Relaxed structures: I4/mmm Y2BiO2(101) on P6322 Ni3N(10-11)

4 cells of Y2BiO2(101) on 4 of Ni3N(10-11), with [13-1] along [1-210]; the film is strained by +3.0% and −4.4% in the plane and +1.6% along its normal. The learned potential PET-MAD placed the film on the substrate, for up to three pairs of terminations. DFT then relaxed up to 6 Å on each side of the interface, with the rest of the substrate held and the rest of the film rigid, and the same atoms of each slab alone.

The interface (16 Bi, 32 N, 96 Ni, 32 O and 32 Y atoms), relaxed in r2SCAN+rVV10:
208
Lattice="-9.1407 0 0 0 -11.5829 0 0 0 40.32" pbc="T T F"
Ni -8.369 -9.783 7.259
Ni -3.798 -9.783 7.259
N -4.671 -8.226 7.346
N -0.101 -8.226 7.346
Ni -6.083 -3.992 7.259
Ni -1.513 -3.992 7.259
N -6.957 -2.435 7.346
N -2.386 -2.435 7.346
Ni -5.265 -6.569 7.591
Ni -0.695 -6.569 7.591
Ni -7.55 -0.777 7.591
Ni -2.98 -0.777 7.591
N -6.873 -10.691 7.737
N -2.303 -10.691 7.737
N -4.588 -4.9 7.737
N -0.018 -4.9 7.737
Ni -6.119 -9.015 8.011
Ni -1.549 -9.015 8.011
Ni -8.404 -3.223 8.011
Ni -3.834 -3.223 8.011
Ni -5.332 -11.436 8.476
Ni -0.761 -11.436 8.476
Ni -7.617 -5.644 8.476
Ni -3.046 -5.644 8.476
Ni -8.345 -8.073 8.965
Ni -3.775 -8.073 8.965
Ni -6.06 -2.281 8.965
Ni -1.489 -2.281 8.965
Ni -7.574 -10.559 9.494
Ni -3.003 -10.559 9.494
Ni -5.288 -4.768 9.494
Ni -0.718 -4.768 9.494
Ni -6.116 -7.227 9.917
Ni -1.545 -7.227 9.917
Ni -8.401 -1.436 9.917
Ni -3.83 -1.436 9.917
N -9.139 -11.324 10.161
N -4.569 -11.324 10.161
N -6.854 -5.533 10.161
N -2.284 -5.533 10.161
Ni -5.347 -9.649 10.423
Ni -0.777 -9.649 10.423
Ni -7.633 -3.858 10.423
Ni -3.062 -3.858 10.423
N -9.138 -7.973 10.65
N -4.568 -7.973 10.65
N -6.853 -2.182 10.65
N -2.283 -2.182 10.65
Ni -8.386 -6.292 10.909
Ni -3.815 -6.292 10.909
Ni -6.1 -0.5 10.909
Ni -1.53 -0.5 10.909
Ni -7.607 -8.77 11.354
Ni -3.037 -8.77 11.354
Ni -5.322 -2.978 11.354
Ni -0.752 -2.978 11.354
Ni -8.353 -11.205 11.851
Ni -3.782 -11.205 11.851
Ni -6.068 -5.413 11.851
Ni -1.497 -5.413 11.851
Ni -5.319 -7.839 12.344
Ni -0.749 -7.839 12.344
Ni -7.604 -2.048 12.344
Ni -3.034 -2.048 12.344
Ni -6.108 -10.303 12.786
Ni -1.547 -10.301 12.794
Ni -8.366 -4.53 12.8
Ni -3.812 -4.528 12.82
N -0.007 -2.854 13.037
N -6.863 -8.624 13.068
N -2.289 -8.614 13.057
N -4.561 -2.841 13.055
Ni -7.633 -6.955 13.318
Ni -3.092 -6.957 13.333
Ni -5.337 -1.161 13.274
Ni -0.789 -1.175 13.272
N -4.567 -11.056 13.509
N -0.017 -11.074 13.506
N -6.807 -5.303 13.537
N -2.297 -5.298 13.57
Ni -8.413 -9.373 13.782
Ni -3.804 -9.382 13.825
Ni -6.082 -3.61 13.794
Ni -1.54 -3.612 13.798
Ni -0.736 -6.066 14.246
Ni -7.611 -0.284 14.172
Ni -3.044 -0.274 14.236
Ni -5.297 -6.051 14.34
Ni -6.014 -8.453 14.664
Ni -1.488 -8.467 14.721
Ni -8.333 -2.715 14.682
Ni -3.828 -2.724 14.745
Ni -0.785 -10.967 15.179
Ni -5.316 -10.917 15.179
Ni -7.559 -5.136 15.202
Ni -3.066 -5.172 15.281
Ni -6.113 -1.831 15.611
Ni -1.548 -1.839 15.633
Ni -8.323 -7.656 15.815
Ni -3.8 -7.626 15.82
N -9.063 -5.965 15.914
N -6.875 -0.159 15.864
N -2.319 -0.148 15.931
Ni -7.663 -10.071 16.015
N -4.57 -5.968 16.147
Ni -0.747 -4.274 16.164
Ni -3.079 -10.055 16.306
N -2.198 -8.408 16.446
Ni -5.422 -4.309 16.37
N -9.084 -2.587 16.366
N -4.637 -2.626 16.479
Ni -6.12 -6.845 16.712
Ni -1.464 -6.693 16.661
Ni -8.361 -0.904 16.66
Ni -3.839 -0.909 16.654
Ni -5.382 -9.182 16.899
N -7.076 -8.522 16.886
Ni -0.697 -9.299 17.002
Ni -7.585 -3.314 17.086
Ni -3.049 -3.344 17.064
Ni -6.121 -11.525 17.492
Ni -8.182 -5.637 17.524
Ni -1.412 -0.077 17.513
Ni -3.881 -5.677 17.805
Ni -0.781 -2.446 17.961
Ni -5.506 -2.279 18.006
Ni -2.713 -8.273 18.16
Ni -7.693 -9.467 18.324
Bi -1.25 -4.902 18.707
Bi -4.512 -10.299 19.038
Bi -2.742 -1.521 19.251
Bi -7.243 -7.146 19.457
O -8.45 -10.555 19.734
O -4.147 -5.167 19.748
O -6.241 -2.091 19.747
Y -8.158 -1.122 19.756
O -2.051 -7.929 19.939
Y -6.097 -4.246 19.966
Y -1.397 -9.987 20.061
Y -4.062 -7.233 20.425
Y -7.374 -9.741 21.498
Y -0.724 -6.943 21.475
Y -2.944 -4.096 21.47
Y -5.125 -1.161 21.459
O -4.963 -3.35 21.732
O -7.131 -0.341 21.681
O -0.329 -9.072 21.78
O -2.76 -6.215 21.876
Bi -8.782 -3.686 22.424
Bi -1.671 -1.014 22.548
Bi -4.059 -9.682 22.722
Bi -6.548 -6.54 22.724
O -7.823 -10.12 23.642
O -5.539 -1.451 23.622
O -1.018 -7.237 23.663
O -3.293 -4.332 23.662
Y -5.329 -3.603 23.948
Y -7.574 -0.692 23.882
Y -0.736 -9.39 23.952
Y -3.06 -6.502 24.035
Y -6.569 -9.118 25.214
Y -8.854 -6.222 25.214
Y -1.999 -3.327 25.214
Y -4.284 -0.431 25.214
O -6.327 -11.287 25.538
O -8.612 -8.391 25.538
O -1.756 -5.495 25.538
O -4.041 -2.6 25.538
Bi -3.207 -8.92 26.468
Bi -5.492 -6.024 26.468
Bi -7.777 -3.129 26.468
Bi -0.922 -0.233 26.468
O -6.949 -9.451 27.395
O -0.094 -6.556 27.395
O -2.379 -3.66 27.395
O -4.664 -0.764 27.395
Y -8.991 -8.721 27.718
Y -2.136 -5.826 27.718
Y -4.421 -2.93 27.718
Y -6.706 -0.034 27.718
Y -3.338 -11.313 28.837
Y -5.624 -8.417 28.837
Y -7.909 -5.521 28.837
Y -1.053 -2.626 28.837
O -5.367 -10.562 29.269
O -7.652 -7.666 29.269
O -0.796 -4.77 29.269
O -3.082 -1.875 29.269
Bi -8.992 -11.008 30.552
Bi -2.136 -8.112 30.552
Bi -4.421 -5.217 30.552
Bi -6.707 -2.321 30.552
O -5.962 -8.687 31.094
O -8.248 -5.791 31.094
O -1.392 -2.895 31.094
O -3.677 0 31.094
Y -5.697 -10.826 31.41
Y -7.982 -7.93 31.41
Y -1.127 -5.035 31.41
Y -3.412 -2.139 31.41
Y -2.506 -10.666 32.593
Y -4.791 -7.771 32.593
Y -7.076 -4.875 32.593
Y -0.221 -1.979 32.593
O -4.438 -9.841 33.079
O -6.723 -6.946 33.079
O -9.008 -4.05 33.079
O -2.153 -1.154 33.079

The strained slab of I4/mmm Y2BiO2(101) alone (16 Bi, 32 O and 32 Y atoms), relaxed in r2SCAN+rVV10:
80
Lattice="-9.1407 0 0 0 -11.5829 0 0 0 26.88" pbc="T T F"
O -8.541 -10.669 6.835
Bi -4.636 -10.017 6.807
O -1.685 -7.773 6.835
Bi -6.92 -7.123 6.806
O -3.97 -4.877 6.834
Bi -0.064 -4.227 6.806
O -6.256 -1.981 6.835
Bi -2.35 -1.331 6.806
Y -1.353 -9.858 7.147
Y -3.637 -6.962 7.147
Y -5.922 -4.066 7.147
Y -8.208 -1.171 7.148
Y -7.41 -9.792 8.539
Y -0.554 -6.896 8.538
Y -2.839 -4 8.538
Y -5.125 -1.104 8.538
O -0.324 -9.059 8.874
O -2.608 -6.163 8.874
O -4.894 -3.268 8.874
O -7.179 -0.372 8.874
Bi -4.017 -9.538 9.823
Bi -6.302 -6.643 9.822
Bi -8.588 -3.747 9.822
Bi -1.732 -0.851 9.822
O -7.802 -10.101 10.738
O -0.946 -7.206 10.737
O -3.231 -4.31 10.737
O -5.516 -1.414 10.737
Y -0.705 -9.363 11.033
Y -2.99 -6.467 11.032
Y -5.275 -3.572 11.032
Y -7.561 -0.676 11.033
Y -6.554 -9.114 12.3
Y -8.839 -6.218 12.3
Y -1.983 -3.322 12.3
Y -4.268 -0.426 12.3
O -6.311 -11.282 12.624
O -8.596 -8.387 12.624
O -1.741 -5.491 12.624
O -4.026 -2.595 12.624
Bi -3.192 -8.915 13.554
Bi -5.477 -6.02 13.554
Bi -7.762 -3.124 13.554
Bi -0.906 -0.228 13.554
O -6.934 -9.447 14.482
O -0.078 -6.551 14.482
O -2.363 -3.655 14.482
O -4.649 -0.76 14.482
Y -8.976 -8.717 14.804
Y -2.12 -5.821 14.804
Y -4.406 -2.925 14.804
Y -6.691 -0.03 14.804
Y -3.323 -11.308 15.923
Y -5.608 -8.413 15.923
Y -7.894 -5.517 15.923
Y -1.038 -2.621 15.923
O -5.351 -10.557 16.355
O -7.637 -7.661 16.355
O -0.781 -4.766 16.355
O -3.066 -1.87 16.355
Bi -8.976 -11.003 17.638
Bi -2.121 -8.108 17.638
Bi -4.406 -5.212 17.638
Bi -6.691 -2.316 17.638
O -3.662 -11.578 18.18
O -5.947 -8.682 18.18
O -8.232 -5.787 18.18
O -1.377 -2.891 18.18
Y -5.682 -10.822 18.496
Y -7.967 -7.926 18.496
Y -1.111 -5.03 18.496
Y -3.396 -2.134 18.496
Y -2.49 -10.662 19.679
Y -4.776 -7.766 19.679
Y -7.061 -4.87 19.679
Y -0.205 -1.974 19.679
O -4.423 -9.837 20.165
O -6.708 -6.941 20.165
O -8.993 -4.045 20.165
O -2.138 -1.15 20.165

The interface (16 Bi, 32 N, 96 Ni, 32 O and 32 Y atoms), relaxed in r2SCAN+rVV10:
208
Lattice="-9.1407 0 0 0 -11.5829 0 0 0 40.32" pbc="T T F"
Ni -8.369 -9.783 7.35
Ni -3.798 -9.783 7.35
N -4.671 -8.226 7.437
N -0.101 -8.226 7.437
Ni -6.083 -3.992 7.35
Ni -1.513 -3.992 7.35
N -6.957 -2.435 7.437
N -2.386 -2.435 7.437
Ni -5.265 -6.569 7.682
Ni -0.695 -6.569 7.682
Ni -7.55 -0.777 7.682
Ni -2.98 -0.777 7.682
N -6.873 -10.691 7.829
N -2.303 -10.691 7.829
N -4.588 -4.9 7.829
N -0.018 -4.9 7.829
Ni -6.119 -9.015 8.102
Ni -1.549 -9.015 8.102
Ni -8.404 -3.223 8.102
Ni -3.834 -3.223 8.102
Ni -5.332 -11.436 8.567
Ni -0.761 -11.436 8.567
Ni -7.617 -5.644 8.567
Ni -3.046 -5.644 8.567
Ni -8.345 -8.073 9.056
Ni -3.775 -8.073 9.056
Ni -6.06 -2.281 9.056
Ni -1.489 -2.281 9.056
Ni -7.574 -10.559 9.585
Ni -3.003 -10.559 9.585
Ni -5.288 -4.768 9.585
Ni -0.718 -4.768 9.585
Ni -6.116 -7.227 10.008
Ni -1.545 -7.227 10.008
Ni -8.401 -1.436 10.008
Ni -3.83 -1.436 10.008
N -9.139 -11.324 10.252
N -4.569 -11.324 10.252
N -6.854 -5.533 10.252
N -2.284 -5.533 10.252
Ni -5.347 -9.649 10.514
Ni -0.777 -9.649 10.514
Ni -7.633 -3.858 10.514
Ni -3.062 -3.858 10.514
N -9.138 -7.973 10.741
N -4.568 -7.973 10.741
N -6.853 -2.182 10.741
N -2.283 -2.182 10.741
Ni -8.386 -6.292 11
Ni -3.815 -6.292 11
Ni -6.1 -0.5 11
Ni -1.53 -0.5 11
Ni -7.607 -8.77 11.446
Ni -3.037 -8.77 11.446
Ni -5.322 -2.978 11.446
Ni -0.752 -2.978 11.446
Ni -8.353 -11.205 11.942
Ni -3.782 -11.205 11.942
Ni -6.068 -5.413 11.942
Ni -1.497 -5.413 11.942
Ni -5.319 -7.839 12.435
Ni -0.749 -7.839 12.435
Ni -7.604 -2.048 12.435
Ni -3.034 -2.048 12.435
Ni -6.095 -10.316 12.885
Ni -1.506 -10.312 12.897
Ni -8.398 -4.511 12.897
Ni -3.814 -4.523 12.881
N -6.862 -8.632 13.125
N -2.275 -8.636 13.138
N -4.584 -2.843 13.128
N 0 -2.832 13.164
Ni -7.647 -6.957 13.393
Ni -3.054 -6.959 13.374
Ni -5.357 -1.169 13.387
Ni -0.775 -1.164 13.395
N -9.11 -11.084 13.635
N -4.546 -11.092 13.613
N -6.879 -5.283 13.633
N -2.276 -5.282 13.617
Ni -8.376 -9.392 13.902
Ni -3.804 -9.398 13.864
Ni -6.119 -3.605 13.889
Ni -1.539 -3.593 13.908
Ni -5.327 -6.062 14.298
Ni -0.752 -6.051 14.348
Ni -2.983 -0.246 14.323
Ni -7.586 -0.251 14.387
Ni -6.039 -8.504 14.761
Ni -1.484 -8.509 14.803
Ni -3.809 -2.722 14.769
Ni -8.424 -2.686 14.866
Ni -0.714 -10.979 15.325
Ni -5.296 -10.94 15.273
Ni -3.044 -5.184 15.303
Ni -7.661 -5.114 15.334
Ni -3.796 -7.662 15.726
Ni -6.153 -1.867 15.744
Ni -8.409 -7.59 15.769
Ni -1.568 -1.839 15.82
N -4.56 -5.997 15.997
N -0.038 -5.924 16.091
N -6.788 -0.162 16.113
N -2.233 -0.132 16.133
Ni -3.105 -10.104 16.311
Ni -5.372 -4.354 16.303
Ni -7.632 -10.114 16.378
N -6.846 -8.411 16.427
Ni -0.866 -4.261 16.379
N -2.256 -8.461 16.526
N -4.645 -2.655 16.527
Ni -6.153 -6.688 16.639
N -0.064 -2.564 16.643
Ni -3.807 -0.998 16.566
Ni -1.584 -6.733 16.752
Ni -8.295 -0.944 16.865
Ni -3.1 -3.437 17.029
Ni -5.301 -9.155 17.052
Ni -0.698 -9.169 17.121
Ni -7.75 -3.477 17.214
Ni -5.788 -11.533 17.622
Ni -1.374 -11.424 17.732
Ni -3.931 -6.049 17.733
Ni -8.654 -5.824 17.827
Ni -7.519 -8.223 18.03
Ni -3.122 -8.33 18.094
Ni -5.666 -2.59 18.055
Ni -0.926 -2.321 18.208
Bi -6.179 -5.15 18.953
Y -3.718 -1.163 19.273
Y -2.085 -4.633 19.353
O -5.269 -11.195 19.532
Y -7.458 -10.733 19.507
Y -0.608 -7.837 19.653
O -0.231 -5.667 19.707
O -7.675 -8.576 19.82
O -2.044 -2.476 19.798
Bi -7.727 -2.446 19.829
Bi -3.903 -7.388 20.376
Bi -1.44 -10.822 20.601
O -4.205 -1.514 21.483
O -6.822 -10.371 21.595
O -1.974 -4.429 21.591
O -9.041 -7.402 21.706
Y -4.742 -10.969 21.755
Y -7.034 -8.212 21.874
Y -9.133 -5.255 21.921
Y -2.169 -2.261 22.002
Y -3.279 -5.453 23.112
Y -5.539 -2.51 23.094
Y -8 -11.316 23.2
Y -1.148 -8.403 23.205
O -5.885 -0.422 23.428
O -8.241 -9.169 23.499
O -1.306 -6.21 23.505
O -3.557 -3.296 23.45
Bi -6.585 -5.704 24.172
Bi -4.509 -8.507 24.27
Bi -8.829 -2.884 24.31
Bi -2.207 -11.467 24.484
O -7.56 -10.978 25.333
O -0.705 -8.082 25.333
O -2.99 -5.186 25.333
O -5.275 -2.291 25.333
Y -7.803 -8.812 25.655
Y -0.948 -5.916 25.655
Y -3.233 -3.021 25.655
Y -5.518 -0.125 25.655
Y -1.958 -9.079 26.917
Y -4.243 -6.184 26.917
Y -6.528 -3.288 26.917
Y -8.813 -0.392 26.917
O -9.056 -9.806 27.241
O -2.2 -6.911 27.241
O -4.486 -4.015 27.241
O -6.771 -1.119 27.241
Bi -5.32 -9.278 28.17
Bi -7.605 -6.382 28.17
Bi -0.75 -3.486 28.17
Bi -3.035 -0.59 28.17
O -1.596 -8.78 29.112
O -3.881 -5.884 29.112
O -6.166 -2.988 29.112
O -8.451 -0.092 29.112
Y -8.652 -9.486 29.378
Y -1.796 -6.59 29.378
Y -4.081 -3.695 29.378
Y -6.366 -0.799 29.378
Y -2.777 -9.706 30.809
Y -5.062 -6.81 30.809
Y -7.347 -3.914 30.809
Y -0.491 -1.018 30.809
O -0.739 -10.448 31.008
O -3.024 -7.552 31.008
O -5.309 -4.656 31.008
O -7.595 -1.76 31.008
Bi -6.097 -9.848 31.819
Bi -8.382 -6.952 31.819
Bi -1.527 -4.057 31.819
Bi -3.812 -1.161 31.819
Y -0.142 -9.979 32.975
O -2.118 -9.189 33.009
Y -2.427 -7.083 32.975
O -4.403 -6.293 33.009
Y -4.712 -4.188 32.975
O -6.688 -3.397 33.009
Y -6.997 -1.292 32.975
O -8.974 -0.501 33.009

The strained slab of I4/mmm Y2BiO2(101) alone (16 Bi, 32 O and 32 Y atoms), relaxed in r2SCAN+rVV10:
80
Lattice="-9.1407 0 0 0 -11.5829 0 0 0 26.88" pbc="T T F"
O -7.698 -8.766 6.717
O -0.844 -5.872 6.716
O -3.13 -2.977 6.716
O -5.413 -0.081 6.716
Y -7.382 -10.868 6.756
Y -0.526 -7.973 6.757
Y -2.813 -5.079 6.757
Y -5.098 -2.182 6.757
Bi -1.415 -10.97 7.856
Bi -3.7 -8.075 7.858
Bi -5.988 -5.176 7.859
Bi -8.273 -2.28 7.857
O -6.765 -10.382 8.725
O -9.051 -7.487 8.725
O -2.197 -4.592 8.725
O -4.481 -1.696 8.725
Y -4.734 -11.131 8.889
Y -7.019 -8.234 8.889
Y -0.165 -5.339 8.889
Y -2.45 -2.444 8.889
Y -7.979 -11.336 10.367
Y -1.124 -8.44 10.367
Y -3.41 -5.545 10.368
Y -5.695 -2.649 10.367
O -8.185 -9.15 10.627
O -1.331 -6.255 10.627
O -3.616 -3.36 10.627
O -5.901 -0.464 10.626
Bi -2.204 -11.573 11.656
Bi -4.488 -8.679 11.659
Bi -6.779 -5.777 11.66
Bi -9.065 -2.879 11.657
O -7.575 -11.015 12.512
O -0.72 -8.119 12.512
O -3.005 -5.224 12.512
O -5.29 -2.328 12.512
Y -7.818 -8.849 12.835
Y -0.963 -5.954 12.835
Y -3.248 -3.058 12.835
Y -5.533 -0.162 12.835
Y -1.973 -9.117 14.096
Y -4.258 -6.221 14.096
Y -6.543 -3.325 14.096
Y -8.829 -0.429 14.096
O -9.071 -9.843 14.42
O -2.215 -6.948 14.42
O -4.5 -4.052 14.42
O -6.786 -1.156 14.42
Bi -5.335 -9.315 15.35
Bi -7.62 -6.419 15.35
Bi -0.765 -3.523 15.35
Bi -3.05 -0.627 15.35
O -1.611 -8.817 16.292
O -3.896 -5.921 16.292
O -6.181 -3.025 16.292
O -8.466 -0.13 16.292
Y -8.667 -9.523 16.558
Y -1.811 -6.627 16.558
Y -4.096 -3.732 16.558
Y -6.381 -0.836 16.558
Y -2.792 -9.743 17.988
Y -5.077 -6.847 17.988
Y -7.362 -3.951 17.988
Y -0.506 -1.056 17.988
O -0.754 -10.485 18.187
O -3.039 -7.589 18.187
O -5.324 -4.693 18.187
O -7.61 -1.797 18.187
Bi -6.112 -9.885 18.998
Bi -8.397 -6.99 18.998
Bi -1.542 -4.094 18.998
Bi -3.827 -1.198 18.998
Y -0.157 -10.016 20.154
O -2.133 -9.226 20.188
Y -2.442 -7.12 20.154
O -4.418 -6.33 20.188
Y -4.727 -4.225 20.154
O -6.703 -3.434 20.188
Y -7.012 -1.329 20.154
O -8.989 -0.538 20.188

The interface (16 Bi, 32 N, 96 Ni, 32 O and 32 Y atoms), relaxed in r2SCAN+rVV10:
208
Lattice="-9.1407 0 0 0 -11.5829 0 0 0 40.32" pbc="T T F"
Ni -5.257 -10.079 7.275
Ni -0.687 -10.079 7.275
Ni -7.542 -4.288 7.275
Ni -2.972 -4.288 7.275
N -6.815 -10.898 7.582
N -2.244 -10.898 7.582
Ni -8.347 -6.768 7.559
Ni -3.777 -6.768 7.559
N -9.1 -5.107 7.582
N -4.529 -5.107 7.582
Ni -6.062 -0.977 7.559
Ni -1.492 -0.977 7.559
Ni -7.577 -9.26 7.876
Ni -3.007 -9.26 7.876
Ni -5.292 -3.469 7.876
Ni -0.722 -3.469 7.876
N -6.849 -7.596 8.108
N -2.279 -7.596 8.108
N -9.135 -1.804 8.108
N -4.564 -1.804 8.108
Ni -6.043 -5.921 8.225
Ni -1.473 -5.921 8.225
Ni -8.328 -0.129 8.225
Ni -3.758 -0.129 8.225
Ni -5.308 -8.296 8.839
Ni -0.738 -8.296 8.839
Ni -7.593 -2.505 8.839
Ni -3.023 -2.505 8.839
Ni -6.075 -10.812 9.379
Ni -1.505 -10.812 9.379
Ni -8.361 -5.02 9.379
Ni -3.79 -5.02 9.379
Ni -7.56 -7.466 9.846
Ni -2.99 -7.466 9.846
Ni -5.275 -1.674 9.846
Ni -0.705 -1.674 9.846
Ni -8.406 -9.933 10.263
Ni -3.835 -9.933 10.263
Ni -6.121 -4.141 10.263
Ni -1.55 -4.141 10.263
N -9.123 -8.233 10.538
N -4.553 -8.233 10.538
N -6.838 -2.442 10.538
N -2.267 -2.442 10.538
Ni -5.359 -6.566 10.768
Ni -0.789 -6.566 10.768
Ni -7.644 -0.775 10.768
Ni -3.074 -0.775 10.768
N -6.871 -10.682 11.021
N -2.3 -10.682 11.021
N -4.585 -4.891 11.021
N -0.015 -4.891 11.021
Ni -6.094 -9.001 11.27
Ni -1.524 -9.001 11.27
Ni -8.38 -3.209 11.27
Ni -3.809 -3.209 11.27
Ni -5.328 -11.474 11.732
Ni -0.757 -11.474 11.732
Ni -7.613 -5.683 11.732
Ni -3.043 -5.683 11.732
Ni -8.353 -8.115 12.216
Ni -3.783 -8.115 12.216
Ni -6.068 -2.324 12.216
Ni -1.497 -2.324 12.216
Ni -7.621 -10.549 12.704
Ni -3.045 -10.547 12.693
Ni -5.343 -4.749 12.716
Ni -0.766 -4.744 12.715
Ni -6.102 -7.204 13.166
Ni -1.535 -7.209 13.154
Ni -8.392 -1.442 13.157
Ni -3.797 -1.447 13.161
N -4.58 -11.342 13.385
N -0.013 -11.333 13.407
N -6.867 -5.532 13.446
N -2.292 -5.531 13.432
Ni -5.347 -9.652 13.635
Ni -0.791 -9.652 13.665
Ni -7.655 -3.881 13.713
Ni -3.073 -3.871 13.7
N -4.586 -7.973 13.901
N -0.004 -7.971 13.886
N -6.856 -2.218 13.899
N -2.261 -2.212 13.913
Ni -6.104 -0.531 14.123
Ni -8.395 -6.284 14.191
Ni -3.816 -6.296 14.182
Ni -1.526 -0.52 14.171
Ni -3.041 -8.773 14.554
Ni -7.587 -8.741 14.552
Ni -5.302 -2.981 14.617
Ni -0.73 -2.962 14.667
Ni -3.751 -11.207 15.022
Ni -8.407 -11.192 15.065
Ni -6.047 -5.42 15.143
Ni -1.495 -5.373 15.116
Ni -5.345 -7.825 15.62
Ni -0.773 -7.819 15.559
Ni -7.616 -2.067 15.567
Ni -3.023 -2.07 15.606
Ni -6.118 -10.348 15.956
Ni -1.574 -10.338 16.133
Ni -3.814 -4.583 16.226
N -6.872 -8.638 16.3
N -2.325 -8.618 16.256
Ni -8.361 -4.529 16.278
N -4.541 -2.867 16.35
N -0.001 -2.809 16.439
Ni -5.361 -1.172 16.517
N -4.59 -11.094 16.622
Ni -7.658 -6.962 16.599
Ni -3.1 -6.944 16.57
Ni -0.834 -1.146 16.613
N -0.035 -11.081 16.813
Ni -8.463 -9.384 16.824
N -6.79 -5.354 16.815
N -2.256 -5.329 16.808
Ni -3.898 -9.412 16.873
Ni -6.079 -3.674 17.026
Ni -1.538 -3.654 17.034
Ni -7.579 -0.222 17.238
Ni -0.78 -6.124 17.442
Ni -3.137 -0.274 17.354
Ni -5.435 -6.217 17.608
Ni -1.508 -8.521 17.868
Ni -8.101 -2.486 17.937
Ni -6.188 -8.876 17.952
Ni -3.798 -2.785 17.993
Bi -6.076 -1.205 19.092
Y -0.019 -10.495 19.369
Bi -3.516 -9.766 19.411
Bi -8.679 -4.431 19.462
O -7.234 -9.371 19.58
O -5.352 -6.311 19.645
O -3.279 -3.336 19.785
O -0.839 -0.798 19.814
Y -7.312 -7.24 19.922
Bi -1.475 -7.099 19.905
Y -5.278 -4.203 20.108
Y -2.852 -1.236 20.242
Y -6.352 -10.23 21.432
Y -4.267 -7.232 21.449
Y -8.796 -1.598 21.434
Y -2.082 -4.317 21.455
O -8.39 -10.995 21.563
O -6.271 -8.023 21.725
O -4.087 -5.094 21.778
O -1.735 -2.238 21.85
Bi -7.64 -4.548 22.721
Bi -5.482 -1.792 22.744
Bi -3.183 -10.508 22.82
Bi -0.748 -7.572 22.966
O -6.849 -9.901 23.599
O -4.61 -6.984 23.641
O -0.03 -1.204 23.618
O -2.36 -4.093 23.666
Y -8.877 -10.657 23.802
Y -6.648 -7.739 23.929
Y -4.399 -4.82 23.989
Y -2.093 -1.924 23.995
Y -5.654 -10.87 25.234
Y -3.368 -7.974 25.234
Y -1.083 -5.078 25.234
Y -7.939 -2.183 25.234
O -5.411 -8.701 25.558
O -3.126 -5.805 25.558
O -0.841 -2.909 25.558
O -7.696 -0.014 25.558
Bi -2.292 -11.068 26.487
Bi -0.006 -8.172 26.487
Bi -6.862 -5.277 26.487
Bi -4.577 -2.381 26.487
O -6.034 -10.537 27.415
O -3.749 -7.641 27.415
O -1.463 -4.745 27.415
O -8.319 -1.849 27.415
Y -8.076 -11.267 27.738
Y -5.791 -8.371 27.738
Y -3.506 -5.475 27.738
Y -1.22 -2.579 27.738
Y -4.708 -11.571 28.856
Y -2.423 -8.675 28.856
Y -0.138 -5.779 28.856
Y -6.994 -2.884 28.856
O -4.452 -9.426 29.289
O -2.166 -6.53 29.289
O -9.022 -3.635 29.289
O -6.737 -0.739 29.289
Bi -8.076 -8.98 30.571
Bi -5.791 -6.084 30.571
Bi -3.506 -3.188 30.571
Bi -1.221 -0.293 30.571
O -5.047 -11.301 31.114
O -2.762 -8.405 31.114
O -0.477 -5.51 31.114
O -7.332 -2.614 31.114
Y -4.782 -9.162 31.429
Y -2.496 -6.266 31.429
Y -0.211 -3.37 31.429
Y -7.067 -0.475 31.429
Y -1.591 -9.322 32.612
Y -8.446 -6.426 32.612
Y -6.161 -3.53 32.612
Y -3.876 -0.634 32.612
O -3.523 -10.147 33.098
O -1.238 -7.251 33.098
O -8.093 -4.355 33.098
O -5.808 -1.459 33.098
